Relaxed point defects in Pb3ZrTi2O9 (Pmm2)

Each is one defect in a periodic cell, named by the atoms that it adds and removes. Nearby atoms may have rearranged, and its site needn't be the most stable one. Unless it was free, the lattice is the bulk crystal's, which may come from another functional.

Sb in place of one Ti atom (O54Pb18SbTi11Zr6, charge +1), loosely relaxed in r2SCAN:
90
Lattice="3.966 0 -8.7339 7.932 0 8.7339 0 -11.7906 4.3669" pbc="T T T"
O 3.957 -1.925 -5.898
O 3.969 -5.906 -5.82
O 5.949 -0.018 -5.793
Pb 3.995 -11.76 -4.308
Pb 3.997 -7.999 -4.303
Pb 3.952 -3.843 -4.329
Pb 3.865 -0.086 -4.273
O 5.957 -5.91 -3.856
O 5.945 -1.95 -3.711
Ti 5.941 -1.907 -1.951
Zr 1.972 -5.883 -1.921
Zr 5.95 -5.873 -1.892
Ti 1.977 -1.92 -1.92
Sb 5.956 -9.876 -1.701
O 3.972 -9.877 -1.48
O 5.951 -7.947 -1.475
O 3.957 -5.888 -1.471
O 7.942 -5.883 -1.465
O 1.975 -3.81 -1.494
O 5.945 -3.802 -1.524
O 3.962 -1.909 -1.549
O 7.928 -1.904 -1.545
Pb 3.975 -3.807 0.041
Pb 7.917 -3.807 0.038
Pb 3.837 -7.815 0.101
Pb 8.061 -7.813 0.111
O 5.945 -9.871 0.49
O 2.015 -5.971 0.522
O 9.898 -5.968 0.52
O 5.946 -5.856 0.497
O 1.951 -9.866 0.641
O 5.949 -1.915 0.648
O 9.914 -1.924 0.646
O 1.992 -1.9 0.691
Ti 5.946 -9.872 2.299
Ti 1.975 -9.881 2.398
Ti 9.933 -9.874 2.421
Ti 5.952 -1.918 2.41
Ti 9.907 -1.919 2.407
Zr 1.981 -5.9 2.496
Zr 5.944 -5.898 2.457
Zr 9.92 -5.898 2.496
Ti 1.986 -1.933 2.45
O 5.944 -11.759 2.797
O 3.978 -9.876 2.763
O 7.905 -9.875 2.763
O 5.945 -8.008 2.781
O 1.985 -3.818 2.835
O 5.953 -3.814 2.842
O 9.907 -3.814 2.832
O 3.975 -1.925 2.843
O 7.93 -1.92 2.81
O 1.984 -11.783 2.863
O 9.912 -11.78 2.866
O 1.991 -7.997 2.854
O 9.907 -7.989 2.855
O 3.968 -5.907 2.906
O 7.928 -5.927 2.888
O 5.946 -0.007 2.882
O 9.916 -0.007 2.873
Pb 7.911 -11.769 4.368
Pb 3.955 -11.749 4.389
Pb 3.945 -8.013 4.406
Pb 7.906 -7.979 4.373
Pb 3.979 -3.853 4.406
Pb 7.923 -3.836 4.389
Pb 7.928 -0.021 4.404
Pb 4.072 -0.088 4.479
O 5.969 -5.896 4.852
O 9.898 -5.866 4.859
O 9.915 -1.926 5.047
O 2.008 -9.864 5.112
O 5.92 -9.868 5.064
O 9.929 -9.872 5.052
O 5.958 -1.914 5.059
Ti 5.971 -9.873 6.821
Ti 9.889 -9.875 6.811
Zr 5.956 -5.885 6.809
Ti 5.958 -1.91 6.829
O 7.93 -9.878 7.166
O 5.949 -7.97 7.221
O 9.917 -7.971 7.212
O 5.958 -3.812 7.23
O 7.936 -1.912 7.219
O 3.968 -9.877 7.28
O 7.931 -5.882 7.29
Pb 7.924 -7.916 8.782
Pb 7.923 -3.81 8.778
O 5.995 -9.865 9.394
O 7.94 -9.873 11.574

Sb in place of one Ti atom (O54Pb18SbTi11Zr6, charge -1), loosely relaxed in r2SCAN:
90
Lattice="3.966 0 -8.7339 7.932 0 8.7339 0 -11.7906 4.3669" pbc="T T T"
O 3.93 -1.965 -5.892
O 3.961 -5.857 -5.848
O 5.96 -0.245 -5.679
Pb 4.012 -7.935 -4.353
Pb 3.931 -3.816 -4.319
Pb 3.945 -0.026 -4.312
Pb 7.938 -0.03 -4.315
O 5.949 -5.993 -3.87
O 1.996 -1.915 -3.679
O 5.961 -1.995 -3.632
Sb 5.956 -9.861 -2.031
Zr 1.971 -5.882 -1.902
Zr 5.945 -5.865 -1.904
Ti 1.985 -1.912 -1.911
Ti 5.965 -1.925 -1.887
O 5.961 -7.882 -1.46
O 3.957 -5.885 -1.464
O 7.939 -5.858 -1.483
O 1.995 -3.794 -1.523
O 5.941 -3.808 -1.483
O 3.962 -1.889 -1.512
O 7.938 -1.904 -1.518
O 3.777 -9.815 -1.421
Pb 3.987 -0.004 -0.005
Pb 11.867 -0.023 0.02
Pb 3.884 -7.955 0.069
Pb 7.956 -7.934 0.061
Pb 7.927 -3.889 0.071
Pb 3.955 -3.843 0.056
O 9.875 -5.865 0.509
O 2.002 -5.808 0.483
O 5.992 -5.82 0.514
O 1.98 -1.925 0.646
O 1.902 -9.865 0.694
O 6.018 -9.877 0.697
O 5.947 -1.913 0.654
O 9.933 -1.902 0.664
Ti 5.967 -9.864 2.445
Zr 1.98 -5.866 2.446
Ti 1.987 -1.98 2.431
Ti 5.955 -1.912 2.418
Ti 9.908 -1.913 2.43
Ti 1.977 -9.867 2.481
Ti 9.924 -9.865 2.453
Zr 5.957 -5.888 2.471
Zr 9.91 -5.883 2.476
O 1.986 -7.914 2.682
O 3.991 -9.862 2.762
O 5.986 -7.959 2.819
O 9.892 -7.961 2.835
O 4 -1.989 2.823
O 7.931 -1.922 2.834
O 1.975 -11.785 2.868
O 5.948 -11.786 2.894
O 9.929 -11.789 2.894
O 7.947 -9.88 2.858
O 7.936 -5.882 2.917
O 3.969 -5.834 2.87
O 1.969 -3.834 2.923
O 5.989 -3.808 2.864
O 9.886 -3.811 2.857
O 5.96 -0.011 2.857
O 9.886 -0.012 2.873
Pb 7.937 -11.783 4.419
Pb 3.909 -7.951 4.364
Pb 7.932 -7.954 4.4
Pb 4.004 -3.828 4.413
Pb 7.923 -3.838 4.411
Pb 7.932 -0.007 4.425
O 2.038 -9.588 4.678
O 9.911 -5.871 4.87
O 5.971 -5.842 4.868
O 5.973 -9.854 5.017
O 9.894 -9.852 5.042
O 5.935 -1.932 5.06
Ti 5.981 -9.868 6.789
Ti 9.864 -9.871 6.815
Zr 5.959 -5.895 6.826
Ti 5.928 -1.923 6.825
O 6.013 -7.949 7.214
O 9.829 -7.939 7.243
O 5.942 -3.8 7.232
O 7.929 -1.9 7.219
O 7.917 -9.881 7.251
O 4.114 -9.828 7.254
O 7.93 -5.795 7.282
Pb 7.937 -7.996 8.812
Pb 7.929 -3.836 8.778
O 5.979 -9.857 9.428
O 7.909 -9.855 11.571

Sb in place of one Ti atom (O54Pb18SbTi11Zr6, atomic moments summing to 0.9 μB), loosely relaxed in r2SCAN:
90
Lattice="3.966 0 -8.7339 7.932 0 8.7339 0 -11.7906 4.3669" pbc="T T T"
Pb 3.955 -0.003 -8.712
O 3.951 -1.932 -5.895
O 3.965 -5.88 -5.836
O 5.95 -0.092 -5.812
Pb 4.003 -7.96 -4.332
Pb 3.94 -3.818 -4.329
Pb 3.913 -0.044 -4.294
Pb 7.981 -0.045 -4.295
O 5.947 -5.966 -3.865
O 2.001 -1.912 -3.691
O 5.948 -1.923 -3.69
Sb 5.954 -9.858 -1.863
Zr 1.972 -5.882 -1.907
Zr 5.946 -5.851 -1.904
Ti 1.981 -1.916 -1.923
Ti 5.952 -1.902 -1.934
O 3.876 -9.837 -1.491
O 3.958 -5.887 -1.463
O 7.94 -5.871 -1.476
O 1.987 -3.804 -1.516
O 5.943 -3.792 -1.523
O 3.961 -1.897 -1.534
O 7.931 -1.896 -1.544
O 5.954 -7.887 -1.446
Pb 3.962 -3.822 0.048
Pb 3.873 -7.897 0.08
Pb 7.998 -7.88 0.081
Pb 7.919 -3.857 0.054
O 2.014 -5.888 0.504
O 9.872 -5.901 0.513
O 5.981 -5.81 0.51
O 1.951 -9.87 0.683
O 5.967 -9.878 0.657
O 1.985 -1.934 0.658
O 5.946 -1.92 0.658
O 9.928 -1.915 0.66
Ti 5.957 -9.864 2.417
Ti 9.927 -9.867 2.442
Ti 1.985 -1.949 2.429
Ti 5.954 -1.912 2.419
Ti 9.907 -1.913 2.423
Ti 1.98 -9.876 2.451
Zr 1.982 -5.88 2.471
Zr 5.95 -5.891 2.468
Zr 9.915 -5.889 2.484
O 3.976 -9.866 2.804
O 7.938 -9.879 2.831
O 1.992 -7.959 2.803
O 5.97 -7.968 2.821
O 9.896 -7.969 2.84
O 3.979 -1.942 2.836
O 7.932 -1.92 2.822
O 1.978 -11.789 2.866
O 5.944 -11.78 2.876
O 9.925 -11.787 2.878
O 3.968 -5.869 2.897
O 7.933 -5.881 2.909
O 1.976 -3.821 2.877
O 5.961 -3.804 2.866
O 9.908 -3.808 2.851
O 5.955 -0.005 2.871
O 9.903 -0.003 2.871
Pb 3.976 -11.781 4.379
Pb 7.924 -11.778 4.399
Pb 3.918 -7.978 4.395
Pb 7.924 -7.968 4.391
Pb 3.996 -3.829 4.408
Pb 7.92 -3.84 4.408
Pb 7.93 -0.009 4.414
O 2.009 -9.752 4.914
O 9.911 -5.872 4.867
O 5.97 -5.847 4.863
O 5.962 -9.86 5.037
O 9.904 -9.858 5.038
O 5.936 -1.917 5.052
Ti 5.973 -9.868 6.802
Ti 9.879 -9.872 6.803
Zr 5.959 -5.884 6.82
Ti 5.937 -1.917 6.82
O 7.926 -9.873 7.216
O 4.048 -9.846 7.242
O 5.982 -7.954 7.223
O 9.877 -7.956 7.234
O 5.949 -3.804 7.228
O 7.933 -1.909 7.209
O 7.931 -5.843 7.292
Pb 7.927 -7.956 8.789
Pb 7.927 -3.823 8.775
O 5.981 -9.862 9.414
O 7.929 -9.861 11.571
